Relaxed crystal structures

KTeF5 (Cm), relaxed in r2SCAN+rVV10:
{"group": "Cm", "cell": {"a": 5.898, "b": 7.118, "c": 5.361, "beta": 97.86}, "sites": [["K", "2a", 0.5, 0, 0.5], ["Te", "2a", 0.9867, 0, 0.0198], ["F", "2a", 0.2844, 0, 0.929], ["F", "4b", 0.1413, 0.1998, 0.2445], ["F", "4b", 0.9347, 0.18, 0.7415]]}

KWOF5 (Cm), relaxed in r2SCAN+rVV10:
{"group": "Cm", "cell": {"a": 6.609, "b": 7.526, "c": 4.819, "beta": 101.69}, "sites": [["K", "2a", 0.5, 0, 0.5], ["W", "2a", 0.0029, 0, 0.9867], ["O", "2a", 0.2408, 0, 0.8981], ["F", "2a", 0.724, 0, 0.0814], ["F", "4b", 0.0692, 0.1738, 0.2699], ["F", "4b", 0.8839, 0.1743, 0.7242]]}

KPbLaF6 (P-6), relaxed in r2SCAN+rVV10:
{"group": "P-6", "cell": {"a": 6.477, "c": 3.778}, "sites": [["La", "1a", 0, 0, 0], ["K", "1d", "1/3", "2/3", 0.5], ["Pb", "1f", "2/3", "1/3", 0.5], ["F", "3j", 0.6342, 0.032, 0], ["F", "3k", 0.2412, -0.0009, 0.5]]}

KSb(BF4)F3 (R3m), relaxed in r2SCAN+rVV10:
{"group": "R3m", "cell": {"a": 7.185, "c": 10.997}, "sites": [["K", "3a", 0, 0, 0], ["Sb", "3a", 0, 0, 0.3352], ["B", "3a", 0, 0, 0.6528], ["F", "3a", 0, 0, 0.7786], ["F", "9b", -0.1232, 0.1232, 0.2315], ["F", "9b", 0.1063, -0.1063, 0.6099]]}

KAs2F7 (Fmm2), relaxed in r2SCAN+rVV10:
{"group": "Fmm2", "cell": {"a": 15.266, "b": 6.581, "c": 6.301}, "sites": [["K", "4a", 0, 0, 0.59], ["F", "4a", 0, 0, 0.0088], ["As", "8d", 0.1407, 0, 0.0966], ["F", "8d", 0.2443, 0, 0.2259], ["F", "16e", 0.1037, 0.1932, 0.2716]]}

KAlHF3 (P4bm), relaxed in r2SCAN+rVV10:
{"group": "P4bm", "cell": {"a": 5.063, "c": 5.905}, "sites": [["K", "2b", 0.5, 0, 0.53], ["Al", "2a", 0, 0, 0.0162], ["H", "2a", 0, 0, 0.2944], ["F", "2a", 0, 0, 0.7135], ["F", "4c", 0.3074, 0.8074, 0.0046]]}

KBe2H2F3 (P31m), relaxed in r2SCAN+rVV10:
{"group": "P31m", "cell": {"a": 4.736, "c": 4.846}, "sites": [["K", "1a", 0, 0, 0.6], ["Be", "2b", "1/3", "2/3", 0.1533], ["H", "2b", "1/3", "2/3", 0.4414], ["F", "3c", 0.3927, 0, 0.026]]}

KGaHF3 (P4bm), relaxed in r2SCAN+rVV10:
{"group": "P4bm", "cell": {"a": 5.383, "c": 5.794}, "sites": [["K", "2b", 0.5, 0, 0.53], ["Ga", "2a", 0, 0, -0.0365], ["H", "2a", 0, 0, 0.2323], ["F", "2a", 0, 0, 0.6381], ["F", "4c", 0.3116, 0.8116, -0.0739]]}

KAlHF3 (Cm), relaxed in r2SCAN+rVV10:
{"group": "Cm", "cell": {"a": 7.313, "b": 7.314, "c": 6.213, "beta": 107.03}, "sites": [["K", "2a", 0.1467, 0, 0.5865], ["K", "2a", 0.6465, 0, 0.586], ["Al", "4b", 0.0023, 0.25, 0.0111], ["H", "4b", 0.0701, 0.2498, 0.2837], ["F", "4b", 0.9267, 0.2501, 0.7073], ["F", "2a", 0.0375, 0, -0.0072], ["F", "2a", 0.458, 0, 0.9931], ["F", "4b", 0.2472, 0.2898, -0.0091]]}

KAlH2F2 (Pc), relaxed in r2SCAN+rVV10:
{"group": "Pc", "cell": {"a": 5.942, "b": 4.943, "c": 4.928, "beta": 89.65}, "sites": [["K", "2a", 0.54, 0.2521, 0], ["Al", "2a", 0.0376, 0.7644, -0.0027], ["H", "2a", 0.315, 0.7864, 0.003], ["F", "2a", 0.7367, 0.7448, 0.9975], ["H", "2a", 0.0159, 0.0549, 0.8007], ["F", "2a", 1.0459, 0.4418, 0.1862]]}

K2SiH3F3 (R3m), relaxed in r2SCAN+rVV10:
{"group": "R3m", "cell": {"a": 5.56, "c": 13.476}, "sites": [["Si", "3a", 0, 0, 0], ["K", "3a", 0, 0, 0.2423], ["K", "3a", 0, 0, 0.7426], ["H", "9b", 0.1344, -0.1344, 0.0645], ["F", "9b", -0.1445, 0.1445, 0.9224]]}

K2SiH2F4 (Imm2), relaxed in r2SCAN+rVV10:
{"group": "Imm2", "cell": {"a": 5.512, "b": 8.067, "c": 5.495}, "sites": [["Si", "2a", 0, 0, 0], ["K", "4d", 0, 0.2498, 0.487], ["H", "4c", 0.2033, 0, 0.1938], ["F", "4c", 0.2165, 0, 0.7746], ["F", "4d", 0, 0.2149, 0.9911]]}
